Relaxed structures from a DFT study of Sb on Si's site next to interstitial H in Si (Fd-3m)

They can include metastable forms and reference structures, such as a clean host or a free molecule. Learned potentials proposed many of the starting structures, and made any amorphous part.

A periodic cell (HSbSi215), relaxed in HSE06:
217
Lattice="16.3327 0 0 0 0 16.3327 0 -16.3327 0" pbc="T T T"
Si 6.065 -15.571 0.599
Si 8.928 -2.102 0.6
Si 0.68 -15.652 0.68
Si 11.579 -15.651 0.68
Si 3.389 -12.913 0.674
Si 8.848 -12.92 0.68
Si 14.293 -12.929 0.68
Si 0.676 -10.206 0.68
Si 6.123 -10.205 0.679
Si 11.571 -10.206 0.68
Si 3.396 -7.489 0.681
Si 8.847 -7.486 0.68
Si 14.294 -7.49 0.68
Si 0.678 -4.77 0.681
Si 6.134 -4.775 0.666
Si 11.586 -4.777 0.674
Si 3.392 -2.033 0.666
Si 14.294 -2.044 0.679
Si 4.745 -14.265 2.038
Si 10.236 -14.264 2.03
Si 15.653 -14.29 2.041
Si 2.033 -11.562 2.044
Si 7.486 -11.562 2.041
Si 12.936 -11.563 2.04
Si 15.642 -8.857 2.042
Si 4.761 -8.847 2.04
Si 10.209 -8.846 2.041
Si 2.01 -6.156 2.044
Si 7.484 -6.131 2.044
Si 12.937 -6.134 2.044
Si 4.698 -3.468 1.983
Si 10.235 -3.421 2.038
Si 15.652 -3.405 2.04
Si 2.036 -0.683 2.044
Si 12.937 -0.68 2.041
Sb 7.373 -0.793 2.154
Si 14.294 -15.65 3.404
Si 3.392 -15.638 3.394
Si 0.676 -12.926 3.405
Si 6.127 -12.923 3.401
Si 11.583 -12.916 3.405
Si 3.401 -10.207 3.403
Si 8.849 -10.205 3.404
Si 14.289 -10.21 3.405
Si 0.661 -7.506 3.405
Si 6.121 -7.491 3.407
Si 11.573 -7.491 3.405
Si 3.366 -4.801 3.39
Si 8.862 -4.775 3.394
Si 14.293 -4.766 3.403
Si 0.676 -2.046 3.407
Si 11.576 -2.04 3.401
Si 8.928 -15.571 3.463
Si 5.703 -2.463 3.824
H 4.802 -3.365 4.725
Si 2.035 -14.286 4.765
Si 7.489 -14.265 4.782
Si 12.936 -14.287 4.765
Si 4.762 -11.567 4.765
Si 10.212 -11.564 4.765
Si 15.65 -11.567 4.766
Si 2.039 -8.849 4.766
Si 7.487 -8.847 4.766
Si 12.933 -8.849 4.766
Si 4.764 -6.126 4.763
Si 10.213 -6.132 4.765
Si 15.651 -6.128 4.766
Si 7.545 -3.468 4.829
Si 2.04 -3.403 4.763
Si 12.932 -3.404 4.765
Si 10.235 -0.677 4.782
Si 15.652 -0.68 4.766
Si 4.698 -0.622 4.829
Si 0.678 -15.653 6.131
Si 6.134 -15.638 6.136
Si 11.586 -15.646 6.138
Si 3.402 -12.93 6.125
Si 8.853 -12.913 6.138
Si 14.292 -12.927 6.128
Si 0.68 -10.209 6.127
Si 6.124 -10.207 6.127
Si 11.572 -10.207 6.128
Si 3.405 -7.488 6.123
Si 8.847 -7.489 6.131
Si 14.29 -7.486 6.127
Si 0.679 -4.762 6.123
Si 11.569 -4.765 6.125
Si 8.862 -2.033 6.136
Si 14.293 -2.042 6.127
Si 6.137 -4.801 6.162
Si 3.366 -2.029 6.162
Si 4.762 -14.286 7.493
Si 10.21 -14.29 7.489
Si 15.65 -14.289 7.486
Si 2.04 -11.571 7.487
Si 7.484 -11.562 7.494
Si 12.931 -11.568 7.487
Si 4.761 -8.849 7.489
Si 10.21 -8.849 7.486
Si 15.653 -8.846 7.487
Si 7.484 -6.156 7.517
Si 2.044 -6.122 7.483
Si 12.929 -6.127 7.487
Si 4.764 -3.403 7.487
Si 10.213 -3.405 7.493
Si 15.651 -3.406 7.489
Si 2.01 -0.683 7.517
Si 7.484 -0.683 7.492
Si 12.937 -0.683 7.494
Si 3.396 -15.653 8.85
Si 8.847 -15.652 8.847
Si 0.68 -12.931 8.848
Si 11.571 -12.929 8.849
Si 3.4 -10.209 8.847
Si 14.292 -10.207 8.848
Si 0.683 -7.484 8.845
Si 11.568 -7.487 8.848
Si 3.405 -4.762 8.849
Si 8.847 -4.77 8.85
Si 14.29 -4.766 8.847
Si 14.294 -15.652 8.851
Si 6.123 -12.926 8.852
Si 8.848 -10.206 8.851
Si 6.123 -7.506 8.867
Si 0.661 -2.044 8.867
Si 6.121 -2.046 8.852
Si 11.573 -2.044 8.852
Si 2.041 -14.289 10.21
Si 7.486 -14.29 10.207
Si 12.931 -14.29 10.208
Si 4.761 -11.567 10.21
Si 10.209 -11.568 10.208
Si 15.652 -11.569 10.208
Si 7.486 -8.857 10.218
Si 2.04 -8.846 10.207
Si 12.93 -8.847 10.208
Si 4.761 -6.128 10.21
Si 10.21 -6.125 10.21
Si 15.653 -6.126 10.207
Si 2.039 -3.406 10.21
Si 7.487 -3.405 10.208
Si 12.933 -3.405 10.21
Si 4.761 -0.68 10.208
Si 10.209 -0.681 10.207
Si 15.642 -0.681 10.218
Si 0.676 -15.652 11.566
Si 6.123 -15.65 11.566
Si 11.571 -15.652 11.567
Si 3.4 -12.927 11.568
Si 8.847 -12.929 11.567
Si 14.291 -12.929 11.569
Si 0.68 -10.207 11.568
Si 6.123 -10.21 11.571
Si 11.57 -10.208 11.569
Si 3.4 -7.486 11.57
Si 8.848 -7.49 11.566
Si 14.292 -7.487 11.568
Si 0.68 -4.766 11.57
Si 6.124 -4.766 11.567
Si 11.572 -4.767 11.568
Si 3.401 -2.042 11.568
Si 8.849 -2.044 11.566
Si 14.289 -2.044 11.571
Si 4.763 -14.287 12.924
Si 10.211 -14.288 12.926
Si 15.652 -14.29 12.929
Si 2.04 -11.568 12.929
Si 7.487 -11.563 12.924
Si 12.931 -11.568 12.929
Si 4.761 -8.849 12.928
Si 10.209 -8.847 12.929
Si 15.652 -8.847 12.93
Si 2.04 -6.127 12.932
Si 7.484 -6.134 12.923
Si 12.931 -6.126 12.929
Si 4.762 -3.404 12.928
Si 10.212 -3.404 12.924
Si 15.65 -3.405 12.928
Si 2.033 -0.683 12.923
Si 7.486 -0.68 12.923
Si 12.936 -0.679 12.924
Si 8.848 -15.651 14.281
Si 14.293 -15.652 14.289
Si 3.389 -15.646 14.274
Si 0.679 -12.929 14.29
Si 6.122 -12.916 14.277
Si 11.57 -12.929 14.29
Si 3.4 -10.207 14.288
Si 8.847 -10.206 14.289
Si 14.291 -10.208 14.29
Si 0.68 -7.487 14.292
Si 6.123 -7.491 14.287
Si 11.571 -7.488 14.29
Si 3.402 -4.765 14.291
Si 8.853 -4.777 14.274
Si 14.292 -4.767 14.288
Si 0.676 -2.044 14.287
Si 6.127 -2.04 14.284
Si 11.583 -2.044 14.277
Si 7.497 -14.264 15.625
Si 12.934 -14.288 15.649
Si 4.763 -11.563 15.648
Si 10.211 -11.565 15.649
Si 4.762 -6.132 15.647
Si 2.035 -3.405 15.647
Si 7.489 -3.421 15.626
Si 12.936 -3.404 15.648
Si 4.745 -0.677 15.626
Si 10.236 -0.669 15.625
Si 2.039 -14.29 15.65
Si 15.652 -11.568 15.651
Si 2.041 -8.849 15.65
Si 7.486 -8.846 15.651
Si 12.931 -8.847 15.651
Si 10.21 -6.128 15.65
Si 15.65 -6.125 15.65
Si 15.653 -0.681 15.651

A periodic cell (HSbSi215, charge +1, net moment 1 μB), relaxed in HSE06:
217
Lattice="16.3327 0 0 0 0 16.3327 0 -16.3327 0" pbc="T T T"
Si 0.678 -15.652 0.685
Si 11.569 -15.651 0.681
Si 6.127 -15.648 0.679
Si 3.402 -12.924 0.674
Si 8.847 -12.929 0.679
Si 14.289 -12.931 0.682
Si 0.677 -10.215 0.686
Si 6.124 -10.206 0.677
Si 11.567 -10.209 0.679
Si 3.403 -7.488 0.684
Si 8.843 -7.486 0.675
Si 14.285 -7.488 0.685
Si 0.678 -4.763 0.684
Si 6.133 -4.762 0.687
Si 11.571 -4.763 0.684
Si 3.403 -2.034 0.686
Si 8.85 -2.038 0.681
Si 14.289 -2.039 0.682
Si 4.766 -14.281 2.031
Si 10.208 -14.29 2.04
Si 15.65 -14.292 2.042
Si 2.039 -11.577 2.04
Si 7.486 -11.567 2.038
Si 12.928 -11.57 2.04
Si 4.764 -8.849 2.041
Si 10.203 -8.848 2.036
Si 15.649 -8.85 2.041
Si 2.039 -6.127 2.04
Si 7.492 -6.125 2.043
Si 12.925 -6.126 2.041
Si 4.766 -3.4 2.039
Si 10.214 -3.399 2.038
Si 15.649 -3.401 2.042
Si 2.041 -0.678 2.044
Si 7.489 -0.676 2.038
Si 12.93 -0.679 2.042
Si 8.849 -15.651 3.401
Si 14.291 -15.653 3.403
Si 3.402 -15.636 3.387
Si 0.678 -12.934 3.402
Si 6.127 -12.928 3.398
Si 11.569 -12.931 3.401
Si 3.406 -10.221 3.392
Si 8.847 -10.209 3.399
Si 14.288 -10.21 3.401
Si 0.679 -7.489 3.398
Si 6.13 -7.49 3.399
Si 11.564 -7.489 3.396
Si 3.404 -4.764 3.394
Si 8.862 -4.765 3.393
Si 14.283 -4.762 3.395
Si 0.678 -2.041 3.402
Si 6.128 -2.038 3.395
Si 11.572 -2.04 3.403
Si 2.036 -8.869 4.744
Si 15.635 -6.132 4.747
Si 7.509 -3.395 4.741
Si 4.771 -0.655 4.738
Si 2.041 -14.294 4.761
Si 7.489 -14.288 4.759
Si 12.93 -14.292 4.762
Si 4.765 -11.572 4.761
Si 10.208 -11.569 4.76
Si 15.648 -11.574 4.758
Si 12.922 -8.851 4.755
Si 7.489 -8.849 4.762
Si 4.765 -6.124 4.751
Si 10.216 -6.124 4.761
Si 2.044 -3.407 4.755
Si 12.931 -3.403 4.764
Si 10.212 -0.678 4.761
Si 15.652 -0.682 4.765
Si 0.678 -15.652 6.124
Si 11.572 -15.652 6.123
Si 6.128 -15.645 6.121
Si 3.404 -12.936 6.117
Si 8.85 -12.931 6.121
Si 14.289 -12.932 6.122
Si 0.675 -10.216 6.119
Si 6.131 -10.214 6.121
Si 11.568 -10.211 6.121
Si 3.418 -7.523 6.089
Si 8.857 -7.49 6.117
Si 14.278 -7.49 6.116
Si 0.653 -4.758 6.099
Si 6.162 -4.774 6.087
Si 11.574 -4.765 6.125
Si 3.391 -2.001 6.084
Si 8.855 -2.039 6.122
Si 14.291 -2.042 6.125
Si 1.936 -6.248 7.385
Si 4.879 -3.28 7.363
Si 4.766 -14.289 7.483
Si 10.214 -14.287 7.482
Si 15.649 -14.291 7.484
Si 2.036 -11.583 7.473
Si 7.491 -11.574 7.485
Si 12.924 -11.576 7.482
Si 4.766 -8.862 7.486
Si 15.623 -8.868 7.469
Si 10.212 -8.849 7.485
Si 7.508 -6.12 7.478
Si 12.931 -6.128 7.487
Si 10.216 -3.4 7.483
Si 15.644 -3.409 7.492
Si 2.044 -0.672 7.49
Si 7.509 -0.658 7.478
Si 12.931 -0.681 7.486
Si 3.404 -15.643 8.847
Si 8.862 -15.643 8.848
Si 14.283 -15.645 8.845
Si 0.678 -12.934 8.846
Si 6.133 -12.936 8.845
Si 11.571 -12.934 8.846
Si 3.413 -10.244 8.833
Si 8.864 -10.224 8.843
Si 14.278 -10.22 8.845
Si 6.183 -7.528 8.821
Si 11.572 -7.489 8.847
Sb 3.424 -4.764 8.847
Si 8.862 -4.763 8.846
Si 0.653 -2.016 8.841
Si 11.574 -2.042 8.848
Si 0.645 -7.545 8.86
Si 14.292 -4.772 8.855
Si 6.162 -2.004 8.857
Si 2.039 -14.29 10.21
Si 7.492 -14.292 10.208
Si 12.925 -14.291 10.209
Si 4.771 -11.584 10.208
Si 10.216 -11.577 10.21
Si 15.641 -11.58 10.204
Si 2.02 -8.927 10.183
Si 7.516 -8.871 10.212
Si 12.929 -8.851 10.209
Si 10.215 -6.127 10.21
Si 15.655 -6.134 10.217
Si 7.508 -3.395 10.203
Si 12.931 -3.404 10.211
Si 4.765 -0.668 10.207
Si 10.216 -0.678 10.207
Si 15.635 -0.664 10.215
Si 4.935 -6.222 10.305
Si 1.936 -3.302 10.331
H 2.317 -6.493 10.575
Si 3.3 -7.422 11.505
Si 0.679 -15.648 11.572
Si 6.13 -15.649 11.573
Si 11.564 -15.646 11.572
Si 3.403 -12.934 11.571
Si 8.843 -12.924 11.569
Si 14.285 -12.935 11.571
Si 0.664 -10.237 11.583
Si 6.115 -10.202 11.561
Si 11.571 -10.211 11.571
Si 8.857 -7.488 11.571
Si 14.287 -7.491 11.574
Si 0.645 -4.776 11.628
Si 11.572 -4.764 11.572
Si 6.183 -4.738 11.611
Si 3.418 -2.006 11.606
Si 8.857 -2.034 11.573
Si 14.278 -2.033 11.573
Si 4.765 -14.291 12.932
Si 10.203 -14.285 12.931
Si 15.649 -14.29 12.933
Si 2.039 -11.582 12.937
Si 7.479 -11.562 12.93
Si 12.93 -11.571 12.932
Si 15.65 -8.85 12.933
Si 4.749 -8.848 12.931
Si 10.213 -8.85 12.933
Si 12.929 -6.126 12.934
Si 4.766 -3.403 12.945
Si 10.212 -3.402 12.932
Si 7.489 -0.679 12.932
Si 12.922 -0.672 12.934
Si 2.02 -6.1 13.01
Si 7.516 -6.129 12.954
Si 15.623 -3.386 12.951
Si 2.036 -0.661 12.952
Si 14.288 -15.65 14.293
Si 3.406 -15.642 14.304
Si 8.847 -15.649 14.292
Si 0.677 -12.936 14.298
Si 6.124 -12.927 14.29
Si 11.567 -12.929 14.292
Si 3.391 -10.207 14.29
Si 8.844 -10.206 14.289
Si 14.29 -10.211 14.294
Si 0.664 -7.5 14.32
Si 6.114 -7.478 14.285
Si 11.571 -7.488 14.294
Si 8.864 -4.76 14.307
Si 14.278 -4.762 14.303
Si 3.413 -4.75 14.327
Si 0.675 -2.036 14.299
Si 6.131 -2.038 14.297
Si 11.568 -2.038 14.294
Si 4.764 -11.564 15.647
Si 7.479 -8.847 15.644
Si 2.039 -14.29 15.66
Si 7.486 -14.287 15.65
Si 12.928 -14.29 15.653
Si 10.205 -11.568 15.651
Si 15.65 -11.572 15.655
Si 2.039 -8.853 15.665
Si 12.93 -8.849 15.654
Si 4.77 -6.125 15.667
Si 10.216 -6.127 15.66
Si 15.641 -6.121 15.663
Si 2.036 -3.39 15.666
Si 7.491 -3.402 15.657
Si 12.924 -3.399 15.659
Si 4.765 -0.678 15.656
Si 10.208 -0.677 15.653
Si 15.648 -0.676 15.657

A periodic cell (HSbSi215, charge +2), relaxed in HSE06:
217
Lattice="16.3327 0 0 0 0 16.3327 0 -16.3327 0" pbc="T T T"
Si 0.683 -15.649 0.684
Si 6.129 -15.649 0.682
Si 11.564 -15.65 0.681
Si 3.406 -12.927 0.681
Si 8.844 -12.926 0.677
Si 14.289 -12.925 0.681
Si 0.682 -10.207 0.683
Si 6.126 -10.207 0.68
Si 11.565 -10.205 0.677
Si 3.406 -7.489 0.683
Si 8.846 -7.487 0.68
Si 14.287 -7.49 0.683
Si 0.682 -4.77 0.685
Si 6.127 -4.767 0.683
Si 11.566 -4.767 0.681
Si 3.409 -2.043 0.685
Si 8.846 -2.043 0.683
Si 14.288 -2.044 0.684
Si 4.767 -14.287 2.039
Si 10.202 -14.287 2.035
Si 15.652 -14.286 2.037
Si 2.046 -11.564 2.037
Si 7.485 -11.567 2.04
Si 12.926 -11.564 2.035
Si 4.766 -8.847 2.042
Si 10.206 -8.846 2.04
Si 15.652 -8.847 2.034
Si 2.044 -6.129 2.042
Si 7.486 -6.127 2.042
Si 12.926 -6.128 2.039
Si 4.768 -3.406 2.042
Si 10.202 -3.407 2.037
Si 15.65 -3.407 2.037
Si 2.046 -0.678 2.037
Si 7.486 -0.68 2.034
Si 12.925 -0.68 2.037
Si 3.406 -15.651 3.395
Si 8.836 -15.645 3.389
Si 14.284 -15.645 3.39
Si 0.679 -12.918 3.388
Si 6.124 -12.926 3.4
Si 11.56 -12.921 3.39
Si 3.405 -10.206 3.401
Si 8.844 -10.205 3.399
Si 14.284 -10.197 3.39
Si 0.684 -7.497 3.393
Si 6.125 -7.487 3.401
Si 11.565 -7.485 3.4
Si 3.407 -4.768 3.4
Si 8.845 -4.766 3.4
Si 14.289 -4.768 3.395
Si 0.683 -2.044 3.387
Si 6.136 -2.045 3.393
Si 11.557 -2.04 3.388
Si 2.052 -14.268 4.74
Si 12.922 -14.283 4.744
Si 15.656 -11.545 4.74
Si 15.645 -6.146 4.743
Si 12.907 -3.413 4.74
Si 4.785 -0.673 4.743
Si 10.184 -0.685 4.739
Si 15.652 -0.68 4.736
Si 7.484 -14.286 4.757
Si 4.766 -11.565 4.759
Si 10.204 -11.565 4.759
Si 2.044 -8.848 4.761
Si 7.485 -8.846 4.761
Si 12.925 -8.845 4.757
Si 4.765 -6.126 4.763
Si 10.203 -6.127 4.759
Si 2.04 -3.401 4.75
Si 7.487 -3.405 4.761
Si 0.665 -15.624 6.076
Si 6.131 -15.649 6.12
Si 11.525 -15.63 6.081
Si 3.406 -12.923 6.122
Si 8.839 -12.921 6.117
Si 14.269 -12.886 6.081
Si 0.681 -10.204 6.121
Si 6.124 -10.205 6.121
Si 11.56 -10.2 6.117
Si 3.407 -7.49 6.12
Si 8.844 -7.485 6.121
Si 14.288 -7.493 6.12
Si 0.695 -4.799 6.089
Si 6.129 -4.768 6.12
Si 11.562 -4.767 6.122
Si 3.438 -2.056 6.089
Si 8.843 -2.042 6.121
Si 14.263 -2.026 6.076
Si 15.672 -14.215 7.423
Si 15.525 -3.525 7.37
Si 12.854 -0.701 7.423
Si 2.164 -0.554 7.37
Si 4.789 -14.267 7.476
Si 10.191 -14.283 7.48
Si 2.047 -11.561 7.48
Si 7.486 -11.56 7.482
Si 12.922 -11.552 7.481
Si 4.766 -8.848 7.485
Si 10.199 -8.847 7.482
Si 15.65 -8.849 7.481
Si 2.041 -6.14 7.488
Si 7.487 -6.127 7.485
Si 12.906 -6.15 7.476
Si 4.779 -3.402 7.488
Si 10.2 -3.408 7.48
Si 7.488 -0.679 7.481
Si 14.039 -15.4 8.605
Si 8.839 -15.647 8.844
Si 6.136 -12.916 8.849
Si 11.535 -12.896 8.831
Si 3.407 -10.207 8.847
Si 8.842 -10.203 8.843
Si 14.286 -10.201 8.844
Si 0.683 -7.5 8.847
Si 6.143 -7.504 8.843
Si 11.555 -7.498 8.849
Si 3.462 -4.823 8.832
Si 8.846 -4.768 8.847
Sb 0.75 -2.111 8.83
Si 6.139 -2.044 8.847
Si 3.451 -15.618 8.861
Si 0.679 -12.906 8.852
Si 14.257 -4.812 8.861
Si 11.545 -2.04 8.852
H 15.011 -0.04 9.428
Si 2.055 -14.271 10.193
Si 7.486 -14.287 10.209
Si 12.867 -14.228 10.247
Si 4.768 -11.564 10.208
Si 10.191 -11.553 10.214
Si 15.65 -11.551 10.209
Si 2.047 -8.851 10.211
Si 7.492 -8.854 10.212
Si 12.926 -8.847 10.209
Si 4.799 -6.16 10.219
Si 10.203 -6.129 10.208
Si 15.656 -6.146 10.209
Si 7.49 -3.408 10.211
Si 12.91 -3.416 10.193
Si 4.785 -0.685 10.209
Si 10.19 -0.678 10.209
Si 2.199 -3.56 10.343
Si 15.773 -0.802 10.571
Si 11.55 -15.662 11.574
Si 6.131 -15.648 11.575
Si 3.409 -12.92 11.575
Si 8.845 -12.929 11.571
Si 14.301 -12.911 11.575
Si 0.684 -10.203 11.574
Si 6.128 -10.209 11.572
Si 11.568 -10.206 11.571
Si 3.41 -7.498 11.573
Si 8.848 -7.49 11.572
Si 14.287 -7.492 11.575
Si 0.673 -4.815 11.61
Si 6.137 -4.771 11.573
Si 11.559 -4.77 11.575
Si 3.454 -2.034 11.61
Si 8.842 -2.045 11.574
Si 0.761 -15.575 11.669
Si 14.214 -2.122 11.669
Si 4.767 -14.29 12.931
Si 10.203 -14.286 12.937
Si 2.042 -11.565 12.933
Si 7.487 -11.569 12.933
Si 12.925 -11.564 12.937
Si 4.77 -8.853 12.936
Si 10.208 -8.848 12.933
Si 15.652 -8.849 12.935
Si 7.492 -6.131 12.936
Si 12.928 -6.128 12.931
Si 10.204 -3.404 12.933
Si 7.488 -0.68 12.935
Si 15.637 -14.264 12.968
Si 2.055 -6.155 12.958
Si 4.794 -3.416 12.958
Si 15.668 -3.436 12.978
Si 2.075 -0.697 12.978
Si 12.903 -0.666 12.968
Si 8.845 -15.651 14.294
Si 14.29 -15.651 14.312
Si 3.426 -15.644 14.315
Si 0.687 -12.913 14.309
Si 6.126 -12.928 14.292
Si 11.568 -12.929 14.293
Si 3.407 -10.21 14.295
Si 8.846 -10.207 14.291
Si 14.29 -10.206 14.294
Si 0.68 -7.503 14.307
Si 6.127 -7.489 14.294
Si 11.567 -7.487 14.292
Si 3.408 -4.77 14.301
Si 8.848 -4.768 14.295
Si 14.283 -4.787 14.315
Si 0.685 -2.046 14.318
Si 6.142 -2.041 14.307
Si 11.551 -2.048 14.309
Si 2.044 -14.288 15.658
Si 7.485 -14.289 15.651
Si 12.924 -14.285 15.659
Si 4.767 -11.569 15.653
Si 10.206 -11.567 15.651
Si 15.649 -11.561 15.66
Si 2.047 -8.855 15.66
Si 7.487 -8.848 15.654
Si 12.928 -8.846 15.651
Si 4.769 -6.13 15.658
Si 10.208 -6.128 15.653
Si 15.656 -6.137 15.665
Si 2.05 -3.411 15.665
Si 7.494 -3.408 15.66
Si 12.927 -3.405 15.658
Si 4.776 -0.685 15.665
Si 10.199 -0.678 15.66
Si 15.652 -0.681 15.665

A periodic cell (HSbSi215, charge +1, net moment 1 μB), relaxed in HSE06:
217
Lattice="16.3327 0 0 0 0 16.3327 0 -16.3327 0" pbc="T T T"
Si 0.684 -15.65 0.682
Si 11.567 -15.65 0.678
Si 6.135 -15.649 0.683
Si 3.407 -12.928 0.68
Si 8.847 -12.927 0.674
Si 14.29 -12.928 0.678
Si 0.682 -10.209 0.68
Si 6.127 -10.209 0.679
Si 11.567 -10.208 0.674
Si 3.407 -7.489 0.682
Si 8.848 -7.487 0.679
Si 14.289 -7.495 0.683
Si 0.684 -4.772 0.687
Si 6.129 -4.767 0.682
Si 11.567 -4.767 0.68
Si 3.412 -2.045 0.687
Si 8.848 -2.042 0.68
Si 14.29 -2.044 0.682
Si 4.769 -14.288 2.037
Si 10.205 -14.288 2.034
Si 15.652 -14.287 2.036
Si 2.046 -11.564 2.035
Si 7.487 -11.569 2.038
Si 12.927 -11.566 2.034
Si 4.767 -8.848 2.041
Si 10.208 -8.848 2.038
Si 15.652 -8.847 2.032
Si 2.046 -6.13 2.045
Si 7.488 -6.127 2.041
Si 12.928 -6.129 2.037
Si 4.769 -3.407 2.045
Si 10.204 -3.407 2.035
Si 15.652 -3.407 2.038
Si 2.047 -0.679 2.038
Si 7.487 -0.68 2.032
Si 12.927 -0.68 2.036
Si 3.406 -15.649 3.394
Si 8.831 -15.645 3.382
Si 14.284 -15.644 3.391
Si 0.677 -12.915 3.387
Si 6.124 -12.926 3.399
Si 11.565 -12.925 3.392
Si 3.403 -10.206 3.4
Si 8.847 -10.207 3.399
Si 14.285 -10.192 3.382
Si 0.683 -7.497 3.394
Si 6.126 -7.487 3.401
Si 11.566 -7.484 3.399
Si 3.408 -4.768 3.403
Si 8.846 -4.764 3.4
Si 14.289 -4.767 3.394
Si 0.682 -2.042 3.39
Si 6.136 -2.044 3.394
Si 11.554 -2.038 3.387
Si 2.048 -14.269 4.739
Si 15.65 -11.537 4.73
Si 15.646 -6.144 4.744
Si 12.909 -3.409 4.739
Si 4.783 -0.673 4.744
Si 10.177 -0.678 4.73
Si 15.651 -0.678 4.741
Si 7.484 -14.286 4.756
Si 12.924 -14.284 4.751
Si 4.764 -11.565 4.759
Si 10.207 -11.567 4.759
Si 2.043 -8.848 4.763
Si 7.486 -8.847 4.76
Si 12.925 -8.845 4.756
Si 4.766 -6.127 4.765
Si 10.205 -6.125 4.759
Si 2.04 -3.4 4.753
Si 7.488 -3.404 4.763
Si 0.664 -15.618 6.08
Si 6.132 -15.649 6.121
Si 11.523 -15.64 6.077
Si 3.403 -12.924 6.121
Si 8.841 -12.924 6.118
Si 14.28 -12.884 6.077
Si 0.679 -10.207 6.118
Si 6.123 -10.206 6.119
Si 11.564 -10.201 6.118
Si 3.406 -7.489 6.122
Si 8.845 -7.484 6.119
Si 14.289 -7.492 6.121
Si 0.692 -4.796 6.094
Si 6.129 -4.766 6.122
Si 11.564 -4.764 6.121
Si 3.435 -2.053 6.094
Si 8.846 -2.04 6.118
Si 14.257 -2.024 6.08
Si 15.66 -14.212 7.414
Si 15.528 -3.514 7.373
Si 12.851 -0.688 7.414
Si 2.154 -0.556 7.373
Si 4.785 -14.27 7.477
Si 10.198 -14.284 7.478
Si 2.042 -11.566 7.482
Si 7.486 -11.561 7.48
Si 12.923 -11.559 7.478
Si 15.65 -8.851 7.481
Si 4.765 -8.849 7.485
Si 10.2 -8.847 7.48
Si 2.042 -6.138 7.49
Si 7.489 -6.126 7.485
Si 12.909 -6.146 7.477
Si 4.777 -3.402 7.49
Si 10.206 -3.402 7.482
Si 7.49 -0.678 7.481
Si 13.995 -15.355 8.542
Si 8.845 -15.647 8.841
Si 0.677 -12.92 8.847
Si 6.137 -12.918 8.848
Si 11.526 -12.886 8.834
Si 3.405 -10.21 8.845
Si 8.833 -10.194 8.841
Si 14.286 -10.205 8.841
Si 0.683 -7.5 8.846
Si 6.14 -7.5 8.843
Si 11.558 -7.497 8.848
Si 3.458 -4.819 8.838
Si 8.85 -4.765 8.845
Sb 0.737 -2.097 8.844
Si 6.139 -2.043 8.847
Si 11.559 -2.038 8.847
Si 3.445 -15.619 8.862
Si 14.259 -4.805 8.862
H 14.93 -16.29 9.554
Si 2.046 -14.281 10.201
Si 7.489 -14.288 10.207
Si 12.859 -14.22 10.212
Si 4.767 -11.568 10.208
Si 15.649 -11.561 10.205
Si 10.181 -11.541 10.205
Si 2.046 -8.854 10.21
Si 7.487 -8.848 10.21
Si 12.928 -8.849 10.207
Si 4.798 -6.158 10.219
Si 10.208 -6.127 10.208
Si 15.658 -6.143 10.209
Si 7.493 -3.407 10.21
Si 12.921 -3.406 10.201
Si 4.783 -0.686 10.209
Si 10.201 -0.677 10.205
Si 2.189 -3.55 10.337
Si 15.782 -0.81 10.592
Si 11.568 -15.658 11.563
Si 6.133 -15.65 11.573
Si 3.408 -12.929 11.573
Si 8.848 -12.928 11.567
Si 14.298 -12.928 11.563
Si 0.682 -10.21 11.57
Si 6.129 -10.211 11.57
Si 11.567 -10.209 11.567
Si 3.411 -7.5 11.573
Si 8.851 -7.489 11.57
Si 14.289 -7.493 11.573
Si 0.674 -4.811 11.611
Si 6.139 -4.771 11.573
Si 11.568 -4.769 11.573
Si 3.451 -2.034 11.611
Si 8.85 -2.043 11.57
Si 0.776 -15.603 11.682
Si 14.243 -2.137 11.682
Si 4.769 -14.293 12.933
Si 10.211 -14.291 12.926
Si 2.043 -11.57 12.931
Si 7.489 -11.571 12.93
Si 12.931 -11.572 12.926
Si 4.771 -8.855 12.935
Si 15.654 -8.852 12.932
Si 10.211 -8.849 12.93
Si 7.495 -6.131 12.935
Si 12.933 -6.129 12.933
Si 10.21 -3.403 12.931
Si 7.492 -0.682 12.932
Si 15.646 -14.274 12.955
Si 2.055 -6.156 12.955
Si 4.795 -3.416 12.955
Si 15.665 -3.449 12.991
Si 2.089 -0.693 12.991
Si 12.914 -0.674 12.955
Si 3.439 -15.651 14.327
Si 8.851 -15.651 14.289
Si 14.294 -15.655 14.303
Si 0.686 -12.921 14.304
Si 6.129 -12.93 14.29
Si 11.571 -12.932 14.287
Si 3.408 -10.213 14.293
Si 8.848 -10.209 14.288
Si 14.29 -10.212 14.289
Si 0.682 -7.505 14.306
Si 6.129 -7.489 14.292
Si 11.569 -7.489 14.29
Si 3.409 -4.77 14.3
Si 8.853 -4.768 14.293
Si 14.291 -4.799 14.327
Si 0.689 -2.05 14.315
Si 6.145 -2.042 14.306
Si 11.56 -2.046 14.304
Si 7.489 -14.291 15.648
Si 10.209 -11.569 15.646
Si 12.93 -8.85 15.648
Si 2.047 -14.291 15.657
Si 12.929 -14.289 15.653
Si 4.768 -11.572 15.652
Si 15.652 -11.565 15.656
Si 2.048 -8.857 15.658
Si 7.489 -8.85 15.652
Si 4.77 -6.131 15.657
Si 10.211 -6.129 15.652
Si 15.659 -6.147 15.672
Si 2.051 -3.412 15.667
Si 7.496 -3.409 15.658
Si 12.931 -3.408 15.657
Si 4.786 -0.687 15.672
Si 10.204 -0.68 15.656
Si 15.655 -0.683 15.662
